Relaxed structures: LaCoC

One point defect at a time was put into LaCoC: C vacancy; C-on-Co antisite; H interstitial. The perfect cell has 24 atoms. Its lattice was held, and the atoms relaxed.

LaCoC (P42/mmc), relaxed in r2SCAN+rVV10:
{"group": "P4_2/mmc", "cell": {"a": 3.636, "c": 7.716}, "sites": [["C", "2c", 0, 0.5, 0], ["Co", "2b", 0.5, 0.5, 0], ["La", "2e", 0, 0, 0.25]]}

A neutral C vacancy in LaCoC (P42/mmc), 24-atom cell, spin-polarized, relaxed in r2SCAN:
{"group": "Immm", "cell": {"a": 7.291, "b": 7.291, "c": 15.492}, "sites": [["C", "2b", 0, 0.5, 0.5], ["C", "2c", 0, 0, 0.5], ["C", "2d", 0, 0.5, 0], ["C", "8k", 0.25, 0.25, 0.25], ["Co", "4g", 0, 0.2505, 0], ["Co", "4h", 0, 0.2504, 0.5], ["Co", "8l", 0, 0.2527, 0.2482], ["La", "8m", 0.2467, 0, 0.375], ["La", "8m", 0.2494, 0.5, 0.3751]]}

A neutral C vacancy in LaCoC (P42/mmc), 24-atom cell, spin-polarized, relaxed in PBEsol:
{"group": "Immm", "cell": {"a": 7.25, "b": 7.25, "c": 15.218}, "sites": [["C", "2b", 0, 0.5, 0.5], ["C", "2c", 0, 0, 0.5], ["C", "2d", 0, 0.5, 0], ["C", "8k", 0.25, 0.25, 0.25], ["Co", "4g", 0, 0.2598, 0], ["Co", "4h", 0, 0.2498, 0.5], ["Co", "8l", 0, 0.2603, 0.2503], ["La", "8m", 0.2454, 0, 0.3733], ["La", "8m", 0.2484, 0, 0.1251]]}

A neutral C vacancy in LaCoC (P42/mmc), 24-atom cell, spin-polarized, relaxed in r2SCAN+rVV10:
{"group": "Immm", "cell": {"a": 7.271, "b": 7.271, "c": 15.433}, "sites": [["C", "2b", 0, 0.5, 0.5], ["C", "2c", 0, 0, 0.5], ["C", "2d", 0, 0.5, 0], ["C", "8k", 0.25, 0.25, 0.25], ["Co", "4g", 0, 0.2498, 0], ["Co", "4h", 0, 0.2504, 0.5], ["Co", "8l", 0, 0.2532, 0.2482], ["La", "8m", 0.2466, 0, 0.375], ["La", "8m", 0.2497, 0.5, 0.3753]]}

A neutral C-on-Co antisite in LaCoC (P42/mmc), 24-atom cell, spin-polarized, relaxed in r2SCAN (doubtful):
{"group": "Immm", "cell": {"a": 7.291, "b": 7.291, "c": 15.492}, "sites": [["C", "2d", 0, 0.5, 0], ["C", "4g", 0, 0.3143, 0], ["C", "4h", 0, 0.2482, 0.5], ["C", "8m", 0.2494, 0.5, 0.2527], ["Co", "2a", 0, 0, 0], ["Co", "2b", 0, 0.5, 0.5], ["Co", "2c", 0, 0, 0.5], ["Co", "4i", 0, 0, 0.2425], ["Co", "4j", 0, 0.5, 0.2524], ["La", "16o", 0.2492, 0.2457, 0.3739]]}

A neutral C-on-Co antisite in LaCoC (P42/mmc), 24-atom cell, spin-polarized, relaxed in PBEsol:
{"group": "Immm", "cell": {"a": 7.25, "b": 7.25, "c": 15.218}, "sites": [["C", "2d", 0, 0.5, 0], ["C", "4g", 0, 0.31, 0], ["C", "4h", 0, 0.2492, 0.5], ["C", "8m", 0.2494, 0.5, 0.2516], ["Co", "2a", 0, 0, 0], ["Co", "2b", 0, 0.5, 0.5], ["Co", "2c", 0, 0, 0.5], ["Co", "4i", 0, 0, 0.247], ["Co", "4j", 0, 0.5, 0.2521], ["La", "16o", 0.2491, 0.2482, 0.3741]]}

A neutral C-on-Co antisite in LaCoC (P42/mmc), 24-atom cell, spin-polarized, relaxed in r2SCAN+rVV10 (doubtful):
{"group": "Immm", "cell": {"a": 7.271, "b": 7.271, "c": 15.433}, "sites": [["C", "2d", 0, 0.5, 0], ["C", "4g", 0, 0.3136, 0], ["C", "4h", 0, 0.2482, 0.5], ["C", "8m", 0.2494, 0.5, 0.2528], ["Co", "2a", 0, 0, 0], ["Co", "2b", 0, 0.5, 0.5], ["Co", "2c", 0, 0, 0.5], ["Co", "4i", 0, 0, 0.2423], ["Co", "4j", 0, 0.5, 0.2525], ["La", "16o", 0.2492, 0.2454, 0.3739]]}

A neutral H interstitial in LaCoC (P42/mmc), 24-atom cell, relaxed in r2SCAN:
25
Lattice="0 7.2912 0 -7.2912 0 0 3.6456 3.6456 7.7461" pbc="T T T"
C -3.63 1.79 0.013
C -0.016 1.79 0.013
Co -5.468 1.79 0.169
H -5.468 1.79 1.933
La -3.624 3.633 1.937
La -0.022 3.633 1.937
La -3.624 7.238 1.937
La -0.022 7.238 1.937
Co -5.468 1.79 3.698
C -5.468 3.628 3.858
C -1.823 3.615 3.894
Co -1.823 5.436 3.914
Co 1.823 5.436 3.881
C -5.468 7.243 3.858
C -1.823 7.256 3.894
Co -1.823 9.081 3.892
La -3.655 3.62 5.81
La 0.009 3.62 5.81
La -3.655 7.251 5.81
La 0.009 7.251 5.81
Co 1.823 5.436 7.737
C -3.648 9.081 7.728
Co -1.823 9.081 7.728
C 0.002 9.081 7.728
Co 1.823 9.081 7.712

A neutral H interstitial in LaCoC (P42/mmc), 24-atom cell, relaxed in PBEsol:
25
Lattice="0 7.2503 0 -7.2503 0 0 3.6251 3.6251 7.6091" pbc="T T T"
C -3.615 1.78 0.01
C -0.01 1.78 0.01
Co -5.438 1.78 0.153
H -5.438 1.78 1.902
La -3.605 3.612 1.902
La -0.02 3.612 1.902
La -3.605 7.198 1.902
La -0.02 7.198 1.902
Co -5.438 1.78 3.651
C -5.438 3.603 3.794
C -1.813 3.595 3.822
Co -1.813 5.405 3.841
Co 1.813 5.405 3.817
C -5.438 7.208 3.794
C -1.813 7.216 3.822
Co -1.813 9.03 3.818
La -3.632 3.599 5.707
La 0.007 3.599 5.707
La -3.632 7.211 5.707
La 0.007 7.211 5.707
Co 1.813 5.405 7.596
C -3.627 9.03 7.592
Co -1.813 9.03 7.596
C 0.002 9.03 7.592
Co 1.813 9.03 7.574

A neutral H interstitial in LaCoC (P42/mmc), 24-atom cell, relaxed in r2SCAN+rVV10:
25
Lattice="0 7.2715 0 -7.2715 0 0 3.6357 3.6357 7.7163" pbc="T T T"
C -3.621 1.785 0.013
C -0.015 1.785 0.013
Co -5.454 1.785 0.167
H -5.454 1.785 1.929
La -3.614 3.625 1.929
La -0.022 3.625 1.929
La -3.614 7.217 1.929
La -0.022 7.217 1.929
Co -5.454 1.785 3.69
C -5.454 3.618 3.845
C -5.454 7.224 3.845
C -1.818 3.605 3.878
Co -1.818 5.421 3.895
Co 1.818 5.421 3.866
C -1.818 7.237 3.878
Co -1.818 9.057 3.876
La -3.644 3.611 5.787
La 0.008 3.611 5.787
La -3.644 7.23 5.787
La 0.008 7.23 5.787
Co 1.818 5.421 7.708
C -3.638 9.057 7.697
Co -1.818 9.057 7.699
C 0.002 9.057 7.697
Co 1.818 9.057 7.68
